Relaxed structures: Pm-3m YMg(110) on Fd-3m YPt2(110)

2 cells of YMg(110) on 1 of YPt2(110), with [1-10] along [1-10]; the film is strained by +0.4% and +0.4% in the plane and +0.0% along its normal. The learned potential PET-MAD placed the film on the substrate, for up to three pairs of terminations. DFT then relaxed up to 6 Å on each side of the interface, with the rest of the substrate held and the rest of the film rigid, and the same atoms of each slab alone.

The interface (10 Mg, 20 Pt and 20 Y atoms), relaxed in r2SCAN+rVV10:
50
Lattice="5.3971 0 0 0 7.6326 0 0 0 38.4" pbc="T T F"
Y 2.7 3.676 6.895
Y 0.004 5.869 6.892
Pt 4.052 0.95 7.224
Pt 1.351 0.961 7.224
Pt 5.393 3.143 7.832
Pt 2.696 6.404 7.835
Pt 1.355 4.763 9.514
Pt 4.054 4.778 9.512
Y 0.008 0.009 9.606
Y 2.706 1.896 9.606
Pt 5.395 2.851 10.786
Pt 2.699 6.691 10.786
Pt 1.349 0.954 12.154
Pt 4.048 0.954 12.154
Y 2.699 3.816 12.154
Y 0 5.724 12.154
Pt 0 2.862 13.503
Pt 2.699 6.679 13.503
Y 2.688 1.917 14.835
Pt 4.037 4.762 14.826
Y 5.396 7.623 14.838
Pt 1.339 4.777 14.965
Pt 5.226 2.767 16.166
Pt 2.87 6.769 16.165
Pt 1.35 0.951 17.404
Y 2.735 3.666 17.628
Y 5.361 5.865 17.625
Pt 4.049 0.949 18.015
Pt 0.209 3.136 18.794
Pt 2.489 6.393 18.793
Y 1.35 0.946 20.258
Mg 4.046 2.741 20.802
Y 1.352 4.761 20.778
Mg 4.052 6.776 20.801
Mg 1.365 2.756 23.378
Mg 1.349 6.757 23.38
Y 4.056 0.939 23.493
Y 4.056 4.756 23.516
Y 1.357 0.94 26.152
Mg 4.055 2.848 26.152
Y 1.357 4.756 26.152
Mg 4.055 6.664 26.152
Mg 1.363 2.849 28.787
Mg 1.363 6.665 28.787
Y 4.056 0.94 28.854
Y 4.056 4.756 28.854
Y 1.357 0.94 31.371
Y 1.357 4.756 31.371
Mg 4.057 2.849 31.511
Mg 4.057 6.666 31.511

The strained slab of Pm-3m YMg(110) alone (10 Mg and 10 Y atoms), relaxed in r2SCAN+rVV10:
20
Lattice="5.3971 0 0 0 7.6326 0 0 0 24" pbc="T T F"
Mg 4.06 2.838 6.547
Mg 4.06 6.654 6.547
Y 1.362 0.93 6.796
Y 1.362 4.746 6.796
Y 4.062 0.93 9.241
Y 4.063 4.746 9.241
Mg 1.364 2.838 9.392
Mg 1.364 6.654 9.392
Y 1.357 0.929 12.01
Mg 4.056 2.838 12.01
Y 1.357 4.746 12.01
Mg 4.056 6.654 12.01
Mg 1.363 2.839 14.646
Mg 1.363 6.655 14.646
Y 4.056 0.93 14.712
Y 4.056 4.746 14.712
Y 1.358 0.93 17.23
Y 1.358 4.746 17.23
Mg 4.057 2.839 17.37
Mg 4.057 6.656 17.37

The interface (10 Mg, 20 Pt and 20 Y atoms), relaxed in r2SCAN+rVV10:
50
Lattice="5.3971 0 0 0 7.6326 0 0 0 38.4" pbc="T T F"
Pt 2.7 7.082 6.606
Y 2.7 1.998 7.644
Y 0.003 7.428 7.597
Pt 1.338 4.702 8.017
Pt 4.061 4.707 8.018
Pt 5.395 2.526 8.716
Pt 2.697 6.668 9.168
Pt 1.348 0.966 10.45
Pt 4.051 0.961 10.454
Y 2.702 3.785 10.455
Y 0.003 5.72 10.478
Pt 0.001 2.923 11.667
Pt 2.697 6.707 11.808
Y 0 0 13.091
Y 2.699 1.908 13.091
Pt 1.349 4.77 13.091
Pt 4.048 4.77 13.091
Pt 2.697 6.68 14.439
Pt 0 2.894 14.481
Y 0.005 5.623 15.668
Pt 1.367 0.971 15.778
Pt 4.045 0.959 15.775
Y 2.704 3.819 15.756
Pt 2.699 6.579 17.095
Pt 5.395 2.768 17.377
Y 0.001 7.516 18.138
Y 2.699 1.962 18.347
Pt 1.349 4.759 18.7
Pt 4.051 4.763 18.703
Pt 2.696 6.947 19.777
Y 5.396 2.8 20.474
Mg 2.697 4.498 21.078
Y 5.395 6.378 21.053
Mg 2.697 1.135 21.49
Mg 5.384 1.024 23.665
Mg 5.383 4.611 23.698
Y 2.686 6.595 23.786
Y 2.684 2.932 23.94
Mg 2.683 0.924 26.514
Y 5.381 2.832 26.514
Mg 2.683 4.74 26.514
Y 5.381 6.648 26.514
Mg 5.388 0.925 29.149
Mg 5.388 4.741 29.149
Y 2.683 2.832 29.216
Y 2.683 6.649 29.216
Y 5.382 2.832 31.733
Y 5.382 6.649 31.733
Mg 2.684 0.925 31.873
Mg 2.684 4.742 31.873

The interface (10 Mg, 20 Pt and 20 Y atoms), relaxed in r2SCAN+rVV10:
50
Lattice="5.3971 0 0 0 7.6326 0 0 0 38.4" pbc="T T F"
Pt 5.391 2.519 6.777
Pt 2.693 7.035 6.783
Y 2.693 2.052 7.7
Y 5.394 7.498 7.706
Pt 1.345 4.776 8.046
Pt 4.043 4.769 8.046
Pt 0.001 2.881 9.358
Pt 2.699 6.658 9.362
Y 2.7 3.793 10.642
Y 0 5.747 10.643
Pt 1.353 0.957 10.658
Pt 4.052 0.952 10.66
Pt 0 2.862 11.992
Pt 2.699 6.679 11.992
Y 0 0 13.342
Y 2.699 1.908 13.342
Pt 1.349 4.77 13.342
Pt 4.048 4.77 13.342
Pt 0.001 2.862 14.697
Pt 2.7 6.631 14.742
Y 2.699 3.913 15.888
Y 0 5.684 15.898
Pt 1.345 0.941 15.997
Pt 4.05 0.945 15.996
Pt 0.003 2.869 17.469
Pt 2.701 6.814 17.627
Y 2.701 2.064 18.338
Y 0.003 7.539 18.471
Pt 1.348 4.784 18.815
Pt 4.059 4.787 18.815
Mg 0.006 2.257 20.566
Y 2.705 7.313 20.759
Mg 0.006 5.508 21.024
Y 2.705 3.852 21.159
Y 0.009 0.061 23.423
Mg 2.708 1.842 23.674
Y 0.009 3.829 23.731
Mg 2.708 5.79 23.695
Y 2.707 0.002 26.315
Mg 0.008 1.91 26.315
Y 2.707 3.818 26.315
Mg 0.008 5.726 26.315
Y 0.008 0.002 29.017
Mg 2.713 1.911 28.951
Y 0.008 3.819 29.017
Mg 2.713 5.727 28.951
Y 2.708 0.002 31.534
Y 2.708 3.819 31.534
Mg 0.01 1.912 31.674
Mg 0.01 5.728 31.674
